Relaxed structures: P42/mnm ZnF2(100) on P3121 GeO2(10-11)

5 cells of ZnF2(100) on 2 of GeO2(10-11), with [01-2] along [2-1-1-3]; the film is strained by −0.2% and −4.7% in the plane and +3.5% along its normal. The learned potential PET-MAD placed the film on the substrate, for up to three pairs of terminations. DFT then relaxed up to 6 Å on each side of the interface, with the rest of the substrate held and the rest of the film rigid, and the same atoms of each slab alone.

The interface (80 F, 36 Ge, 72 O and 40 Zn atoms), relaxed in r2SCAN+rVV10:
228
Lattice="2.4638 7.081 0 -9.855 0 0 0 0 53.76" pbc="T T F"
O -8.331 1.927 7.18
O -3.404 1.927 7.18
O -5.373 4.033 7.889
O -0.445 4.033 7.889
Ge -4.323 2.662 8.331
Ge 0.605 2.662 8.331
O -7.535 5.785 8.476
O -2.608 5.785 8.476
Ge -5.93 5.257 8.927
Ge -1.002 5.257 8.927
O -5.106 6.808 9.025
O -0.179 6.808 9.025
O -5.464 1.62 9.336
O -0.537 1.62 9.336
Ge -3.435 7.062 9.279
Ge 1.492 7.062 9.279
O -8.453 3.348 9.816
O -3.525 3.348 9.816
O -5.96 4.797 10.637
O -1.032 4.797 10.637
O -3.124 6.716 11.233
O 1.804 6.716 11.233
Ge -8.699 2.746 11.409
Ge -3.771 2.746 11.409
O -7.851 1.218 11.709
O -2.924 1.218 11.709
Ge -7.048 5.279 11.871
Ge -2.12 5.279 11.871
O -5.352 2.464 12.096
O -0.425 2.464 12.096
Ge -6.237 1 12.298
Ge -1.309 1 12.298
O -8.129 4.053 12.441
O -3.201 4.053 12.441
O -6.095 5.784 13.228
O -1.168 5.784 13.228
O -6.095 0.464 13.94
O -1.168 0.464 13.94
O -8.129 2.195 14.726
O -3.201 2.195 14.726
Ge -6.291 5.299 14.901
Ge -1.364 5.299 14.901
O -5.486 3.769 15.191
O -0.559 3.769 15.191
Ge -7.128 0.869 15.287
Ge -2.2 0.869 15.287
O -7.95 5.05 15.382
O -3.022 5.05 15.382
Ge -3.827 3.521 15.672
Ge 1.1 3.521 15.672
O -5.665 6.625 15.847
O -0.737 6.625 15.847
O -6.095 1.275 16.634
O -1.168 1.275 16.634
O -8.559 3.035 17.345
O -3.632 3.035 17.345
O -5.665 4.766 18.132
O -0.737 4.766 18.132
Ge -6.291 0.789 18.307
Ge -1.364 0.789 18.307
O -3.022 6.341 18.596
O 1.905 6.341 18.596
Ge -4.664 3.441 18.692
Ge 0.264 3.441 18.692
O -7.95 0.541 18.788
O -3.022 0.541 18.788
Ge -6.291 6.092 19.077
Ge -1.364 6.092 19.077
O -5.665 2.115 19.252
O -0.737 2.115 19.252
O -3.632 3.846 20.039
O 1.296 3.846 20.039
O -6.095 5.607 20.75
O -1.168 5.607 20.75
O -5.679 0.276 21.607
O -0.739 0.259 21.686
Ge 1.154 3.338 21.708
Ge -3.791 3.357 21.712
O -7.877 1.833 22.023
O -2.975 1.862 22.111
Ge -7.078 6.018 22.13
Ge -2.195 6.032 22.089
O -5.438 3.113 22.218
O -0.498 3.094 22.202
Ge -6.244 1.602 22.597
Ge -1.325 1.612 22.62
O -8.066 4.663 22.659
O -3.131 4.664 22.658
O -5.978 6.441 23.415
O -1.188 6.513 23.425
O -5.971 1.192 24.29
O -1.113 1.25 24.32
O -8.134 2.703 24.807
O -0.537 4.262 24.971
Ge -1.349 5.814 25.012
Ge -6.151 5.923 25.081
O -5.431 4.323 25.223
O -7.877 5.659 25.317
O -3.007 5.516 25.426
Ge 1.109 4.165 25.465
Ge -7.053 1.579 25.627
O -3.292 2.488 25.657
Ge -2.043 1.241 25.794
Ge -3.85 4.087 25.922
O -7.937 0.114 26.065
O -0.461 6.84 26.081
O -6.477 2.283 27.111
O -1.042 1.296 27.225
F 1.011 3.852 27.203
F -1.725 4.141 27.521
F -4.284 4.307 27.611
F -6.767 5.587 27.699
F -2.497 6.943 27.728
Zn -7.121 3.85 28.45
Zn 1.762 6.821 28.452
Zn -6.146 1.082 28.603
Zn -1.619 2.535 28.63
Zn -2.742 5.326 28.739
F 1.326 5.134 29.486
F -2.087 0.799 29.571
F -7.51 2.249 29.557
F -4.187 6.474 29.565
F -2.956 3.574 29.729
F -9.276 0.169 29.972
F -4.817 1.538 30.032
F -0.276 2.952 29.993
F -5.813 4.278 29.995
F -1.37 5.766 30.11
Zn -3.431 0.415 31.009
Zn -8.827 1.81 31.032
Zn -4.432 3.236 31.038
Zn 0.065 4.678 30.987
Zn -5.512 6.028 30.957
F -7.499 0.658 31.964
F -3.087 2.093 32.02
F -8.462 3.537 31.962
F -4.078 4.965 31.965
F 0.401 6.371 31.983
F -6.774 5.647 32.441
F -0.335 1.409 32.463
F -5.778 2.817 32.467
F -1.316 4.232 32.453
F -2.315 7.071 32.467
Zn -6.155 1.107 33.42
Zn -1.72 2.523 33.42
Zn -7.141 3.939 33.42
Zn -2.706 5.356 33.42
Zn 1.729 6.772 33.42
F -2.102 0.815 34.388
F -7.522 2.232 34.388
F -3.088 3.648 34.388
F 1.347 5.064 34.388
F -4.073 6.48 34.388
F -9.249 0.105 34.877
F -4.814 1.522 34.877
F -0.38 2.938 34.877
F -5.8 4.354 34.877
F -1.365 5.77 34.877
Zn -3.445 0.397 35.843
Zn -8.865 1.813 35.843
Zn -4.43 3.229 35.843
Zn 0.005 4.646 35.843
Zn -5.416 6.062 35.843
F -7.496 0.687 36.809
F -3.061 2.103 36.809
F -8.481 3.519 36.809
F -4.046 4.936 36.809
F 0.388 6.352 36.809
F -0.35 1.397 37.3
F -5.77 2.813 37.3
F -1.335 4.229 37.3
F -6.756 5.646 37.3
F -2.321 7.062 37.3
Zn -6.155 1.107 38.267
Zn -1.72 2.523 38.267
Zn -7.141 3.939 38.267
Zn -2.706 5.356 38.267
Zn 1.729 6.772 38.267
F -2.102 0.815 39.234
F -7.522 2.232 39.234
F -3.088 3.648 39.234
F 1.347 5.064 39.234
F -4.073 6.48 39.234
F -9.249 0.105 39.724
F -4.814 1.522 39.724
F -0.38 2.938 39.724
F -5.8 4.354 39.724
F -1.365 5.77 39.724
Zn -3.445 0.397 40.69
Zn -8.865 1.813 40.69
Zn -4.43 3.229 40.69
Zn 0.005 4.646 40.69
Zn -5.416 6.062 40.69
F -7.449 0.707 41.607
F -3.015 2.123 41.607
F -8.435 3.539 41.607
F -4 4.955 41.607
F 0.434 6.372 41.607
F -4.733 0.006 42.209
F -0.298 1.422 42.209
F -5.718 2.838 42.209
F -1.283 4.254 42.209
F -6.704 5.67 42.209
Zn -6.165 1.105 43.115
Zn -1.73 2.521 43.115
Zn -7.15 3.937 43.115
Zn -2.715 5.354 43.115
Zn 1.719 6.77 43.115
F -2.206 0.776 43.99
F -7.626 2.193 43.99
F -3.192 3.609 43.99
F 1.243 5.025 43.99
F -4.177 6.441 43.99
F -9.4 0.059 44.692
F -4.966 1.475 44.692
F -0.531 2.892 44.692
F -5.951 4.308 44.692
F -1.517 5.724 44.692
Zn -3.425 0.414 45.545
Zn -8.845 1.83 45.545
Zn -4.411 3.247 45.545
Zn 0.024 4.663 45.545
Zn -5.396 6.079 45.545
F -7.764 0.614 46.558
F -3.33 2.03 46.558
F 1.105 3.447 46.558
F -4.315 4.863 46.558
F 0.119 6.279 46.558

The strained slab of P42/mnm ZnF2(100) alone (80 F and 40 Zn atoms), relaxed in r2SCAN+rVV10:
120
Lattice="2.4638 7.081 0 -9.855 0 0 0 0 33.6" pbc="T T F"
F -0.619 1.326 7.298
F -6.041 2.743 7.298
F -1.605 4.159 7.299
F -7.026 5.575 7.297
F -2.59 6.991 7.298
Zn -6.134 1.126 8.311
Zn -1.699 2.542 8.312
Zn -7.12 3.958 8.311
Zn -2.686 5.375 8.312
Zn 1.75 6.791 8.312
F -2.256 0.77 9.166
F -7.676 2.186 9.165
F -3.242 3.604 9.167
F 1.194 5.019 9.166
F -4.227 6.435 9.166
F -9.349 0.071 9.866
F -4.916 1.488 9.866
F -0.48 2.903 9.866
F -5.902 4.32 9.868
F -1.467 5.736 9.867
Zn -3.452 0.4 10.742
Zn -8.871 1.817 10.742
Zn -4.438 3.233 10.742
Zn -0.002 4.648 10.742
Zn -5.422 6.065 10.742
F -7.441 0.716 11.649
F -8.427 3.547 11.648
F -3.992 4.965 11.649
F 0.442 6.38 11.649
F -3.008 2.133 11.65
F -4.736 0.005 12.248
F -0.3 1.421 12.249
F -5.722 2.836 12.249
F -1.286 4.253 12.248
F -6.705 5.67 12.249
Zn -6.153 1.11 13.165
Zn -1.718 2.526 13.165
Zn -7.138 3.942 13.165
Zn -2.703 5.359 13.165
Zn 1.731 6.775 13.165
F -2.1 0.818 14.133
F -7.52 2.235 14.133
F -3.085 3.651 14.133
F 1.35 5.067 14.133
F -4.071 6.483 14.133
F -9.247 0.108 14.622
F -4.812 1.525 14.622
F -0.377 2.941 14.622
F -5.797 4.357 14.622
F -1.363 5.773 14.622
Zn -3.442 0.4 15.588
Zn -8.863 1.816 15.588
Zn -4.428 3.232 15.588
Zn 0.007 4.649 15.588
Zn -5.413 6.065 15.588
F -7.493 0.69 16.554
F -3.058 2.106 16.554
F -8.479 3.522 16.554
F -4.044 4.939 16.554
F 0.391 6.355 16.554
F -0.347 1.4 17.045
F -5.768 2.816 17.045
F -1.333 4.232 17.045
F -6.753 5.649 17.045
F -2.318 7.065 17.045
Zn -6.153 1.11 18.012
Zn -1.718 2.526 18.012
Zn -7.138 3.942 18.012
Zn -2.703 5.359 18.012
Zn 1.731 6.775 18.012
F -2.1 0.818 18.979
F -7.52 2.235 18.979
F -3.085 3.651 18.979
F 1.35 5.067 18.979
F -4.071 6.483 18.979
F -9.247 0.108 19.469
F -4.812 1.525 19.469
F -0.377 2.941 19.469
F -5.797 4.357 19.469
F -1.363 5.773 19.469
Zn -3.442 0.4 20.435
Zn -8.863 1.816 20.435
Zn -4.428 3.232 20.435
Zn 0.007 4.649 20.435
Zn -5.413 6.065 20.435
F -7.447 0.71 21.352
F -3.012 2.126 21.352
F -8.432 3.542 21.352
F -3.998 4.958 21.352
F 0.437 6.375 21.352
F -4.73 0.009 21.954
F -0.295 1.425 21.954
F -5.716 2.841 21.954
F -1.281 4.257 21.954
F -6.701 5.673 21.954
Zn -6.162 1.108 22.86
Zn -1.727 2.524 22.86
Zn -7.148 3.94 22.86
Zn -2.713 5.357 22.86
Zn 1.722 6.773 22.86
F -2.204 0.779 23.735
F -7.624 2.196 23.735
F -3.189 3.612 23.735
F 1.245 5.028 23.735
F -4.175 6.444 23.735
F -9.398 0.062 24.437
F -4.963 1.478 24.437
F -0.529 2.895 24.437
F -5.949 4.311 24.437
F -1.514 5.727 24.437
Zn -3.423 0.417 25.29
Zn -8.843 1.833 25.29
Zn -4.408 3.25 25.29
Zn 0.026 4.666 25.29
Zn -5.394 6.082 25.29
F -7.762 0.617 26.303
F -3.327 2.033 26.303
F 1.107 3.45 26.303
F -4.313 4.866 26.303
F 0.122 6.282 26.303
